Relaxed crystal structures

SBr2 (I-42d), relaxed in r2SCAN+D4:
{"group": "I-42d", "cell": {"a": 7.884, "c": 12.004}, "sites": [["S", "8d", 0.4346, 0.25, 0.125], ["Br", "16e", 0.264, 0.0517, 0.0607]]}

SBr3 (Pm-3m), relaxed in r2SCAN+D4:
{"group": "Pm-3m", "cell": {"a": 5.056}, "sites": [["S", "1a", 0, 0, 0], ["Br", "3d", 0.5, 0, 0]]}

SBr2 (I-42d), relaxed in rev-vdW-DF2:
{"group": "I-42d", "cell": {"a": 7.744, "c": 11.869}, "sites": [["S", "8d", 0.44, 0.25, 0.125], ["Br", "16e", 0.2621, 0.0448, 0.0603]]}

VMoS2Br2 (Imm2), relaxed in r2SCAN+D4:
{"group": "Imm2", "cell": {"a": 6.93, "b": 7.157, "c": 9.919}, "sites": [["Mo", "4c", 0.191, 0, 0.096], ["V", "4d", 0, 0.2084, 0.8979], ["S", "4c", 0.247, 0, 0.8643], ["S", "4d", 0, 0.2669, 0.124], ["Br", "4c", 0.2539, 0, 0.3683], ["Br", "4d", 0, 0.2588, 0.6234]]}

WSBr (F-43m), relaxed in r2SCAN+D4:
{"group": "F-43m", "cell": {"a": 9.964}, "sites": [["W", "16e", 0.5973, 0.5973, 0.5973], ["S", "16e", 0.3666, 0.3666, 0.3666], ["Br", "16e", 0.8717, 0.8717, 0.8717]]}

Mo3S4Br4 (R3m), relaxed in r2SCAN+D4:
{"group": "R3m", "cell": {"a": 6.915, "c": 18.419}, "sites": [["Mo", "9b", 0.1318, 0.8682, 0], ["S", "3a", 0, 0, 0.907], ["S", "9b", 0.8364, 0.1636, 0.0758], ["Br", "3a", 0, 0, 0.4067], ["Br", "9b", 0.4987, 0.5013, 0.918]]}

MoSBr (F-43m), relaxed in rev-vdW-DF2:
{"group": "F-43m", "cell": {"a": 9.942}, "sites": [["Mo", "16e", 0.5986, 0.5986, 0.5986], ["S", "16e", 0.3669, 0.3669, 0.3669], ["Br", "16e", 0.8728, 0.8728, 0.8728]]}
